Relaxed structures: Ag2IrCl6

In Ag2IrCl6, every Cl atom was replaced by Br or I. Each began in the structure of Ag2IrCl6, and the atoms and the lattice relaxed within its symmetry.

Ag2IrCl6 (R-3), relaxed in rVV10 (our DFT code):
{"group": "R-3", "cell": {"a": 6.704, "c": 15.825}, "sites": [["Ag", "6c", 0, 0, 0.3179], ["Cl", "18f", 0.0232, 0.7211, 0.0849], ["Ir", "3a", 0, 0, 0]]}

Ag2IrCl6 (R-3), relaxed in optB86b-vdW (VASP):
{"group": "R-3", "cell": {"a": 6.602, "c": 15.894}, "sites": [["Ag", "6c", 0, 0, 0.3177], ["Cl", "18f", 0.0234, 0.7203, 0.0837], ["Ir", "3a", 0, 0, 0]]}

Ag2IrCl6 (R-3), relaxed in BEEF-vdW (VASP):
{"group": "R-3", "cell": {"a": 6.807, "c": 17.132}, "sites": [["Ag", "6c", 0, 0, 0.3229], ["Cl", "18f", 0.0176, 0.724, 0.0786], ["Ir", "3a", 0, 0, 0]]}

Ag2IrCl6 (R-3), relaxed in r2SCAN+D3(BJ)-ATM (our DFT code):
{"group": "R-3", "cell": {"a": 6.589, "c": 16.227}, "sites": [["Ag", "6c", 0, 0, 0.3189], ["Cl", "18f", 0.0228, 0.7212, 0.0819], ["Ir", "3a", 0, 0, 0]]}

Ag2IrCl6 (R-3), relaxed in HSE06+D3(BJ) (our DFT code):
{"group": "R-3", "cell": {"a": 6.571, "c": 15.736}, "sites": [["Ag", "6c", 0, 0, 0.3158], ["Cl", "18f", 0.0275, 0.7251, 0.0835], ["Ir", "3a", 0, 0, 0]]}

Ag2IrCl6 (R-3), relaxed in LDA (SIESTA):
{"group": "R-3", "cell": {"a": 6.449, "c": 15.27}, "sites": [["Ag", "6c", 0, 0, 0.3155], ["Cl", "18f", 0.0256, 0.6402, 0.7529], ["Ir", "3a", 0, 0, 0]]}

Ag2IrBr6 (R-3), relaxed in rVV10 (our DFT code):
{"group": "R-3", "cell": {"a": 6.982, "c": 16.995}, "sites": [["Ag", "6c", 0, 0, 0.324], ["Br", "18f", 0.0166, 0.7119, 0.0856], ["Ir", "3a", 0, 0, 0]]}

Ag2IrBr6 (R-3), relaxed in BEEF-vdW (VASP):
{"group": "R-3", "cell": {"a": 7.072, "c": 18.621}, "sites": [["Ag", "6c", 0, 0, 0.3299], ["Br", "18f", 0.0074, 0.2949, 0.0782], ["Ir", "3a", 0, 0, 0]]}

Ag2IrBr6 (R-3), relaxed in HSE06+D3(BJ) (our DFT code):
{"group": "R-3", "cell": {"a": 6.811, "c": 16.725}, "sites": [["Ag", "6c", 0, 0, 0.3237], ["Br", "18f", 0.0175, 0.7137, 0.0849], ["Ir", "3a", 0, 0, 0]]}

Ag2IrI6 (R-3), relaxed in rVV10 (our DFT code):
{"group": "R-3", "cell": {"a": 7.376, "c": 18.653}, "sites": [["Ag", "6c", 0, 0, 0.3267], ["I", "18f", 0.0121, 0.7044, 0.0846], ["Ir", "3a", 0, 0, 0]]}

Ag2IrI6 (R-3), relaxed in optB86b-vdW (VASP):
{"group": "R-3", "cell": {"a": 7.253, "c": 18.694}, "sites": [["Ag", "6c", 0, 0, 0.3269], ["I", "18f", 0.0114, 0.3075, 0.0833], ["Ir", "3a", 0, 0, 0]]}

Ag2IrI6 (R-3), relaxed in BEEF-vdW (VASP):
{"group": "R-3", "cell": {"a": 7.446, "c": 20.467}, "sites": [["Ag", "6c", 0, 0, 0.3318], ["I", "18f", 0.0035, 0.7051, 0.0771], ["Ir", "3a", 0, 0, 0]]}

Ag2IrI6 (R-3), relaxed in r2SCAN+D3(BJ)-ATM (our DFT code):
{"group": "R-3", "cell": {"a": 7.247, "c": 19.249}, "sites": [["Ag", "6c", 0, 0, 0.3294], ["I", "18f", 0.008, 0.7036, 0.081], ["Ir", "3a", 0, 0, 0]]}

Ag2IrI6 (R-3), relaxed in HSE06+D3(BJ) (our DFT code):
{"group": "R-3", "cell": {"a": 7.162, "c": 18.097}, "sites": [["Ag", "6c", 0, 0, 0.3257], ["I", "18f", 0.0134, 0.7057, 0.0851], ["Ir", "3a", 0, 0, 0]]}

Ag2IrI6 (R-3), relaxed in LDA (SIESTA):
{"group": "R-3", "cell": {"a": 7.139, "c": 18.048}, "sites": [["Ag", "6c", 0, 0, 0.3274], ["I", "18f", 0.0113, 0.3115, 0.085], ["Ir", "3a", 0, 0, 0]]}

Ag2IrBr6 (R-3), held on the lattice of Ag2IrCl6, relaxed in r2SCAN+D3(BJ) (our DFT code):
{"group": "R-3", "cell": {"a": 6.578, "c": 16.08}, "sites": [["Ag", "6c", 0, 0, 0.3113], ["Br", "18f", 0.0155, 0.6341, 0.7559], ["Ir", "3a", 0, 0, 0]]}

Ag2IrBr6 (R-3), held on the lattice of Ag2IrCl6, relaxed in rVV10 (our DFT code):
{"group": "R-3", "cell": {"a": 6.704, "c": 15.825}, "sites": [["Ag", "6c", 0, 0, 0.3128], ["Br", "18f", 0.0158, 0.6369, 0.7579], ["Ir", "3a", 0, 0, 0]]}

Ag2IrBr6 (R-3), held on the lattice of Ag2IrCl6, relaxed in BEEF-vdW (VASP):
{"group": "R-3", "cell": {"a": 6.807, "c": 17.14}, "sites": [["Ag", "6c", 0, 0, 0.3185], ["Br", "18f", 0.0239, 0.7152, 0.086], ["Ir", "3a", 0, 0, 0]]}

Ag2IrBr6 (R-3), held on the lattice of Ag2IrCl6, relaxed in HSE06+D3(BJ) (our DFT code):
{"group": "R-3", "cell": {"a": 6.57, "c": 15.734}, "sites": [["Ag", "6c", 0, 0, 0.3108], ["Br", "18f", 0.0164, 0.634, 0.7565], ["Ir", "3a", 0, 0, 0]]}
